Relaxed structures from a DFT study of Al(C2H5)2I adsorbed on Al-terminated Al3Ta(110)

They can include metastable forms and reference structures, such as a clean host or a free molecule. Learned potentials proposed many of the starting structures, and made any amorphous part.

A slab (Al67C4H10ITa18), relaxed in rev-vdW-DF2 with the first 48 atoms held:
100
Lattice="10.8783 0 0 -2.7196 12.8247 0 0 0 27.5" pbc="T T F"
Al 1.36 2.138 6
Al 4.079 2.138 6
Al 6.799 2.138 6
Al 9.518 2.138 6
Al -1.36 6.412 6
Al 1.36 6.412 6
Al 4.079 6.412 6
Al 6.799 6.412 6
Al -1.36 10.687 6
Al 1.36 10.687 6
Al 4.079 10.687 6
Al 6.799 10.687 6
Al 0 0 7.36
Ta 2.72 0 7.36
Al 5.439 0 7.36
Ta 8.159 0 7.36
Ta 0 4.275 7.36
Al 2.72 4.275 7.36
Ta 5.439 4.275 7.36
Al 8.159 4.275 7.36
Al 0 8.55 7.36
Ta 2.72 8.55 7.36
Al 5.439 8.55 7.36
Ta 8.159 8.55 7.36
Al 1.36 2.138 8.72
Al 4.079 2.138 8.72
Al 6.799 2.138 8.72
Al 9.518 2.138 8.72
Al -1.36 6.412 8.72
Al 1.36 6.412 8.72
Al 4.079 6.412 8.72
Al 6.799 6.412 8.72
Al -1.36 10.687 8.72
Al 1.36 10.687 8.72
Al 4.079 10.687 8.72
Al 6.799 10.687 8.72
Ta 0 0 10.079
Al 2.72 0 10.079
Ta 5.439 0 10.079
Al 8.159 0 10.079
Al 0 4.275 10.079
Ta 2.72 4.275 10.079
Al 5.439 4.275 10.079
Ta 8.159 4.275 10.079
Ta 0 8.55 10.079
Al 2.72 8.55 10.079
Ta 5.439 8.55 10.079
Al 8.159 8.55 10.079
Al 1.358 2.141 11.401
Al 4.085 2.133 11.413
Al 6.806 2.139 11.396
Al 9.518 2.144 11.424
Al 1.356 6.407 11.376
Al 4.083 6.415 11.401
Al 6.807 6.418 11.399
Al -1.359 10.681 11.417
Al 1.359 10.687 11.41
Al 4.078 10.692 11.41
Al 6.798 10.69 11.415
Al -1.358 6.41 11.491
Ta 8.149 0.014 12.773
Ta 0.03 4.273 12.84
Ta 5.454 4.276 12.776
Ta 8.143 8.545 12.772
Ta 2.719 8.552 12.778
Ta 0.002 12.813 12.789
Al 2.758 4.267 12.96
Al 8.18 4.304 13.026
Al -0.019 8.527 13.008
Al 5.433 8.571 12.993
Al 2.715 12.814 12.999
Al 8.151 12.819 13.024
Al 1.402 2.098 14.012
Al 6.78 2.13 14.019
Al 1.413 6.44 13.964
Al 4.099 6.418 14.032
Al 6.776 6.434 14.015
Al 1.361 10.679 14.048
Al 4.094 2.133 14.057
Al 9.483 2.093 14.132
Al -1.374 10.669 14.056
Al 4.087 10.702 14.051
Al 6.797 10.687 14.054
Al 9.483 6.498 14.356
Al 0.144 4.269 15.532
H 3.311 4.387 16.287
C -1.293 6.676 16.401
H -0.272 8.613 16.401
H 8.585 7.1 16.61
H 0.806 7.251 16.727
I 9.092 2.63 16.838
H 2.735 5.962 16.872
C -0.213 7.636 16.91
H 9.595 5.743 16.993
C 2.723 4.879 17.08
C 1.299 4.322 17.161
H 1.337 3.263 17.476
H 3.271 4.73 18.026
H 0.723 4.834 17.952
H -0.295 7.823 17.994

A slab (Al67C4H10ITa18), relaxed in rev-vdW-DF2 with the first 48 atoms held:
100
Lattice="10.8783 0 0 -2.7196 12.8247 0 0 0 27.5" pbc="T T F"
Al 1.36 2.138 6
Al 4.079 2.138 6
Al 6.799 2.138 6
Al 9.518 2.138 6
Al -1.36 6.412 6
Al 1.36 6.412 6
Al 4.079 6.412 6
Al 6.799 6.412 6
Al -1.36 10.687 6
Al 1.36 10.687 6
Al 4.079 10.687 6
Al 6.799 10.687 6
Al 0 0 7.36
Ta 2.72 0 7.36
Al 5.439 0 7.36
Ta 8.159 0 7.36
Ta 0 4.275 7.36
Al 2.72 4.275 7.36
Ta 5.439 4.275 7.36
Al 8.159 4.275 7.36
Al 0 8.55 7.36
Ta 2.72 8.55 7.36
Al 5.439 8.55 7.36
Ta 8.159 8.55 7.36
Al 1.36 2.138 8.72
Al 4.079 2.138 8.72
Al 6.799 2.138 8.72
Al 9.518 2.138 8.72
Al -1.36 6.412 8.72
Al 1.36 6.412 8.72
Al 4.079 6.412 8.72
Al 6.799 6.412 8.72
Al -1.36 10.687 8.72
Al 1.36 10.687 8.72
Al 4.079 10.687 8.72
Al 6.799 10.687 8.72
Ta 0 0 10.079
Al 2.72 0 10.079
Ta 5.439 0 10.079
Al 8.159 0 10.079
Al 0 4.275 10.079
Ta 2.72 4.275 10.079
Al 5.439 4.275 10.079
Ta 8.159 4.275 10.079
Ta 0 8.55 10.079
Al 2.72 8.55 10.079
Ta 5.439 8.55 10.079
Al 8.159 8.55 10.079
Al 1.361 2.142 11.425
Al 4.074 2.136 11.397
Al 6.796 2.133 11.412
Al 9.521 2.141 11.396
Al -1.357 6.408 11.371
Al 4.073 6.418 11.396
Al 6.796 6.415 11.409
Al -1.359 10.692 11.417
Al 1.363 10.684 11.414
Al 4.081 10.685 11.413
Al 6.799 10.691 11.412
Al 1.357 6.408 11.468
Ta 2.728 0.013 12.778
Ta -0.018 4.276 12.832
Ta 5.428 4.272 12.778
Ta 2.732 8.54 12.785
Ta 8.159 8.555 12.781
Ta 5.442 12.823 12.79
Al 0.009 0.008 13.027
Al 2.708 4.29 13.009
Al 8.13 4.271 12.969
Al 0.012 8.541 13.026
Al 5.447 8.564 12.992
Al 2.726 12.814 12.999
Al 4.099 2.128 14.019
Al 9.491 2.131 14.005
Al 4.109 6.433 14.008
Al 6.785 6.415 14.044
Al 9.464 6.437 13.952
Al 1.382 2.114 14.133
Al 6.792 2.137 14.053
Al -1.35 10.698 14.057
Al 1.358 10.691 14.052
Al 4.072 10.675 14.051
Al 6.805 10.692 14.054
Al 1.396 6.459 14.269
Al 0.07 4.508 15.588
H 0.68 8.499 16.311
C 1.293 6.4 16.399
H 2.372 6.619 16.503
H 8.744 5.34 16.605
H 8.929 3.608 16.763
H -0.625 7.404 16.786
I 1.649 2.556 16.873
C 9.466 4.564 16.926
C 0.457 7.59 16.893
H 1.189 5.567 17.126
H 0.651 7.819 17.954
C 9.781 4.73 18.415
H -0.626 5.701 18.63
H -0.412 3.946 18.773
H 8.87 4.672 19.033

A slab (Al67C4H10ITa18), relaxed in rev-vdW-DF2 with the first 48 atoms held:
100
Lattice="10.8783 0 0 -2.7196 12.8247 0 0 0 27.5" pbc="T T F"
Al 1.36 2.138 6
Al 4.079 2.138 6
Al 6.799 2.138 6
Al 9.518 2.138 6
Al -1.36 6.412 6
Al 1.36 6.412 6
Al 4.079 6.412 6
Al 6.799 6.412 6
Al -1.36 10.687 6
Al 1.36 10.687 6
Al 4.079 10.687 6
Al 6.799 10.687 6
Al 0 0 7.36
Ta 2.72 0 7.36
Al 5.439 0 7.36
Ta 8.159 0 7.36
Ta 0 4.275 7.36
Al 2.72 4.275 7.36
Ta 5.439 4.275 7.36
Al 8.159 4.275 7.36
Al 0 8.55 7.36
Ta 2.72 8.55 7.36
Al 5.439 8.55 7.36
Ta 8.159 8.55 7.36
Al 1.36 2.138 8.72
Al 4.079 2.138 8.72
Al 6.799 2.138 8.72
Al 9.518 2.138 8.72
Al -1.36 6.412 8.72
Al 1.36 6.412 8.72
Al 4.079 6.412 8.72
Al 6.799 6.412 8.72
Al -1.36 10.687 8.72
Al 1.36 10.687 8.72
Al 4.079 10.687 8.72
Al 6.799 10.687 8.72
Ta 0 0 10.079
Al 2.72 0 10.079
Ta 5.439 0 10.079
Al 8.159 0 10.079
Al 0 4.275 10.079
Ta 2.72 4.275 10.079
Al 5.439 4.275 10.079
Ta 8.159 4.275 10.079
Ta 0 8.55 10.079
Al 2.72 8.55 10.079
Ta 5.439 8.55 10.079
Al 8.159 8.55 10.079
Al 1.361 2.138 11.412
Al 4.08 2.143 11.418
Al 6.799 2.135 11.417
Al 9.521 2.133 11.41
Al 1.363 6.417 11.372
Al 6.791 6.407 11.395
Al 9.514 6.409 11.406
Al -1.362 10.691 11.414
Al 1.361 10.684 11.394
Al 4.08 10.684 11.425
Al 6.795 10.689 11.398
Al 4.077 6.418 11.469
Ta 2.721 0.004 12.791
Ta 0 4.269 12.781
Ta 5.45 4.287 12.788
Ta 2.698 8.552 12.831
Ta 8.148 8.55 12.779
Ta 5.45 12.812 12.777
Al 0.007 0.008 12.998
Al 2.734 4.291 13.028
Al 8.165 4.254 12.994
Al 5.426 8.537 13.01
Al -0.03 8.553 12.968
Al 2.728 12.82 13.026
Al 1.304 6.385 13.953
Al 6.83 6.392 14.005
Al 9.504 6.408 14.041
Al 1.33 10.696 14.003
Al 6.816 10.699 14.02
Al 1.363 2.141 14.051
Al 4.09 2.146 14.057
Al 6.799 2.137 14.057
Al 9.511 2.122 14.05
Al -1.369 10.689 14.054
Al 4.105 10.716 14.134
Al 4.111 6.378 14.277
Al 2.738 8.337 15.581
H 3.659 4.326 16.403
C 4.07 6.472 16.395
H 5.165 6.356 16.511
H 0.718 7.174 16.639
H 0.53 8.914 16.651
H 2.25 5.313 16.813
C 3.342 5.235 16.94
C 1.251 8.11 16.9
I 4.218 10.331 16.891
H 3.887 7.319 17.091
H 3.541 5.075 18.012
C 1.555 8.12 18.4
H 2.25 7.314 18.685
H 2.014 9.071 18.712
H 0.643 7.984 19.003

A slab (Al67C4H10ITa18), relaxed in rev-vdW-DF2 with the first 48 atoms held:
100
Lattice="10.8783 0 0 -2.7196 12.8247 0 0 0 27.5" pbc="T T F"
Al 1.36 2.138 6
Al 4.079 2.138 6
Al 6.799 2.138 6
Al 9.518 2.138 6
Al -1.36 6.412 6
Al 1.36 6.412 6
Al 4.079 6.412 6
Al 6.799 6.412 6
Al -1.36 10.687 6
Al 1.36 10.687 6
Al 4.079 10.687 6
Al 6.799 10.687 6
Al 0 0 7.36
Ta 2.72 0 7.36
Al 5.439 0 7.36
Ta 8.159 0 7.36
Ta 0 4.275 7.36
Al 2.72 4.275 7.36
Ta 5.439 4.275 7.36
Al 8.159 4.275 7.36
Al 0 8.55 7.36
Ta 2.72 8.55 7.36
Al 5.439 8.55 7.36
Ta 8.159 8.55 7.36
Al 1.36 2.138 8.72
Al 4.079 2.138 8.72
Al 6.799 2.138 8.72
Al 9.518 2.138 8.72
Al -1.36 6.412 8.72
Al 1.36 6.412 8.72
Al 4.079 6.412 8.72
Al 6.799 6.412 8.72
Al -1.36 10.687 8.72
Al 1.36 10.687 8.72
Al 4.079 10.687 8.72
Al 6.799 10.687 8.72
Ta 0 0 10.079
Al 2.72 0 10.079
Ta 5.439 0 10.079
Al 8.159 0 10.079
Al 0 4.275 10.079
Ta 2.72 4.275 10.079
Al 5.439 4.275 10.079
Ta 8.159 4.275 10.079
Ta 0 8.55 10.079
Al 2.72 8.55 10.079
Ta 5.439 8.55 10.079
Al 8.159 8.55 10.079
Al 1.36 2.141 11.412
Al 4.081 2.141 11.416
Al 6.801 2.133 11.413
Al 9.52 2.135 11.412
Al 1.36 6.417 11.393
Al 4.08 6.416 11.425
Al 6.792 6.411 11.402
Al 9.514 6.408 11.405
Al -1.364 10.69 11.41
Al 1.363 10.683 11.376
Al 6.792 10.692 11.392
Al 4.077 10.683 11.484
Ta 2.72 0.007 12.781
Ta 0.001 4.274 12.787
Ta 5.448 4.283 12.778
Ta 2.691 8.546 12.837
Ta 8.145 8.548 12.778
Ta 5.454 12.816 12.776
Al 0.009 0.018 12.99
Al 2.73 4.28 13.02
Al 8.162 4.261 12.997
Al -0.037 8.552 12.962
Al 5.421 8.57 13.024
Al 2.736 12.811 13.027
Al 6.8 2.135 14.049
Al 9.511 2.123 14.05
Al 1.324 6.39 13.998
Al 6.816 6.402 14.024
Al 9.503 6.406 14.042
Al -1.375 10.693 14.047
Al 1.305 10.722 13.964
Al 6.826 10.713 14.002
Al 1.364 2.144 14.055
Al 4.089 2.147 14.055
Al 4.112 6.376 14.136
Al 4.115 10.741 14.32
Al 2.591 8.68 15.547
H -0.541 8.267 16.252
C 4.156 10.751 16.393
H 6.662 0.099 16.462
H 5.248 10.768 16.57
H 2.427 12.059 16.755
I 4.08 6.729 16.901
H 0.979 10.176 16.909
C 3.512 12.03 16.945
C 1.32 9.13 17.024
H 3.836 9.895 17.019
C 0.1 8.209 17.149
H 0.395 7.154 17.277
H -0.532 8.476 18.011
H 1.906 9.112 17.961
H 3.662 12.136 18.032

A slab (Al67C4H10ITa18), relaxed in rev-vdW-DF2 with the first 48 atoms held:
100
Lattice="10.8783 0 0 -2.7196 12.8247 0 0 0 27.5" pbc="T T F"
Al 1.36 2.138 6
Al 4.079 2.138 6
Al 6.799 2.138 6
Al 9.518 2.138 6
Al -1.36 6.412 6
Al 1.36 6.412 6
Al 4.079 6.412 6
Al 6.799 6.412 6
Al -1.36 10.687 6
Al 1.36 10.687 6
Al 4.079 10.687 6
Al 6.799 10.687 6
Al 0 0 7.36
Ta 2.72 0 7.36
Al 5.439 0 7.36
Ta 8.159 0 7.36
Ta 0 4.275 7.36
Al 2.72 4.275 7.36
Ta 5.439 4.275 7.36
Al 8.159 4.275 7.36
Al 0 8.55 7.36
Ta 2.72 8.55 7.36
Al 5.439 8.55 7.36
Ta 8.159 8.55 7.36
Al 1.36 2.138 8.72
Al 4.079 2.138 8.72
Al 6.799 2.138 8.72
Al 9.518 2.138 8.72
Al -1.36 6.412 8.72
Al 1.36 6.412 8.72
Al 4.079 6.412 8.72
Al 6.799 6.412 8.72
Al -1.36 10.687 8.72
Al 1.36 10.687 8.72
Al 4.079 10.687 8.72
Al 6.799 10.687 8.72
Ta 0 0 10.079
Al 2.72 0 10.079
Ta 5.439 0 10.079
Al 8.159 0 10.079
Al 0 4.275 10.079
Ta 2.72 4.275 10.079
Al 5.439 4.275 10.079
Ta 8.159 4.275 10.079
Ta 0 8.55 10.079
Al 2.72 8.55 10.079
Ta 5.439 8.55 10.079
Al 8.159 8.55 10.079
Al 1.361 2.135 11.394
Al 4.08 2.134 11.425
Al 6.795 2.139 11.397
Al 9.516 2.141 11.414
Al -1.358 6.413 11.412
Al 1.361 6.418 11.418
Al 4.08 6.41 11.417
Al 6.801 6.408 11.41
Al -1.357 10.692 11.372
Al 4.072 10.682 11.397
Al 6.795 10.684 11.407
Al 1.357 10.693 11.468
Ta 2.699 0.001 12.832
Ta 8.148 0.001 12.778
Ta 0.002 4.278 12.791
Ta 5.449 4.262 12.776
Ta 8.158 8.544 12.781
Ta 2.729 8.562 12.789
Al 10.849 0.005 12.969
Al 2.728 4.271 13.027
Al 8.165 4.283 12.997
Al 5.445 8.53 12.995
Al 0.013 8.565 13.026
Al 2.707 12.811 13.009
Al 1.332 2.144 14.004
Al 6.816 2.149 14.019
Al -1.416 10.662 13.953
Al 4.109 10.669 14.008
Al 6.784 10.684 14.041
Al 9.51 2.139 14.054
Al 4.104 2.165 14.134
Al -1.358 6.415 14.051
Al 1.37 6.42 14.057
Al 4.08 6.412 14.057
Al 6.791 6.396 14.05
Al 1.391 10.65 14.273
Al 0.046 12.602 15.585
H 0.761 8.607 16.352
C 1.31 10.723 16.4
H 2.395 10.537 16.506
H -2.078 11.609 16.622
H 0.641 0.532 16.692
H -0.576 9.671 16.81
I 4.303 1.752 16.881
C 0.51 9.519 16.918
C -1.447 12.473 16.91
H 1.185 11.565 17.113
H 0.713 9.315 17.982
C -1.14 12.409 18.409
H 2.15 0.465 18.742
H -0.549 11.518 18.671
H -2.062 12.371 19.012
